Relaxed crystal structures

HfVTe (P4/nmm), relaxed in r2SCAN+rVV10:
{"group": "P4/nmm", "origin": 1, "cell": {"a": 3.591, "c": 10.315}, "sites": [["V", "2c", 0.5, 0, 0.0622], ["Hf", "2c", 0, 0.5, 0.2126], ["Te", "2c", 0, 0.5, 0.6512]]}

TiVTe2 (P-3m1), relaxed in r2SCAN+rVV10:
{"group": "P-3m1", "cell": {"a": 4.032, "c": 6.543}, "sites": [["V", "1a", 0, 0, 0], ["Ti", "1b", 0, 0, 0.5], ["Te", "2d", "1/3", "2/3", 0.242]]}

Nb3V2Te4 (Cm), relaxed in r2SCAN+rVV10:
{"group": "Im", "cell": {"a": 10.359, "b": 4.038, "c": 9.747, "beta": 87.6}, "sites": [["V", "2a", 0, 0, 0], ["V", "2a", 0.3282, 0, 0.394], ["Nb", "2a", 0.6767, 0, 0.6065], ["Nb", "2a", 0.5866, 0, 0.3463], ["Nb", "2a", 0.4171, 0, 0.6536], ["Te", "2a", 0.0678, 0, 0.2891], ["Te", "2a", 0.7302, 0, 0.0674], ["Te", "2a", 0.9318, 0, 0.7194], ["Te", "2a", 0.2729, 0, 0.9234]]}

Sc2VTe3 (P63/mcm), relaxed in r2SCAN+rVV10:
{"group": "P6_3/mcm", "cell": {"a": 7.082, "c": 6.784}, "sites": [["V", "2b", 0, 0, 0], ["Sc", "4d", "1/3", "2/3", 0], ["Te", "6g", 0.3238, 0, 0.25]]}

ScV2Te3 (P6322), relaxed in r2SCAN+rVV10:
{"group": "P6_322", "cell": {"a": 7.143, "c": 6.444}, "sites": [["V", "2b", 0, 0, 0.25], ["Sc", "2c", "1/3", "2/3", 0.25], ["V", "2d", "1/3", "2/3", 0.75], ["Te", "6g", 0.3276, 0, 0]]}

CrV2Te3 (P6322), relaxed in r2SCAN+rVV10:
{"group": "P6_322", "cell": {"a": 7.103, "c": 6.253}, "sites": [["V", "2b", 0, 0, 0.25], ["Cr", "2c", "1/3", "2/3", 0.25], ["V", "2d", "1/3", "2/3", 0.75], ["Te", "6g", 0.3331, 0, 0]]}

TiV2Te3 (P6322), relaxed in r2SCAN+D4:
{"group": "P6_322", "cell": {"a": 7.14, "c": 6.274}, "sites": [["V", "2b", 0, 0, 0.25], ["Ti", "2c", "1/3", "2/3", 0.25], ["V", "2d", "1/3", "2/3", 0.75], ["Te", "6g", 0.3313, 0, 0]]}

V3SbTe2 (Cmcm), relaxed in r2SCAN+D4:
{"group": "Cmcm", "cell": {"a": 12.726, "b": 6.971, "c": 5.934}, "sites": [["V", "4a", 0, 0, 0], ["V", "8e", 0.333, 0, 0], ["Sb", "4c", 0, 0.3491, 0.25], ["Te", "8g", 0.1665, 0.8395, 0.25]]}

LiV2Te3 (P6322), relaxed in r2SCAN+rVV10:
{"group": "P6_322", "cell": {"a": 7.06, "c": 6.258}, "sites": [["V", "2b", 0, 0, 0.25], ["Li", "2c", "1/3", "2/3", 0.25], ["V", "2d", "1/3", "2/3", 0.75], ["Te", "6g", 0.3273, 0, 0]]}

CrV2Te3 (Cmcm), relaxed in r2SCAN+rVV10:
{"group": "Cmcm", "cell": {"a": 4.195, "b": 6.919, "c": 18.807}, "sites": [["Cr", "4a", 0, 0, 0], ["V", "8f", 0, 0.0211, 0.1672], ["Te", "4c", 0, 0.3609, 0.25], ["Te", "8f", 0, 0.3232, 0.5841]]}

CrV2Te3 (P63/mcm), relaxed in r2SCAN+rVV10:
{"group": "P6_3/mcm", "cell": {"a": 7.039, "c": 6.349}, "sites": [["Cr", "2b", 0, 0, 0], ["V", "4d", "1/3", "2/3", 0], ["Te", "6g", 0.3329, 0, 0.25]]}
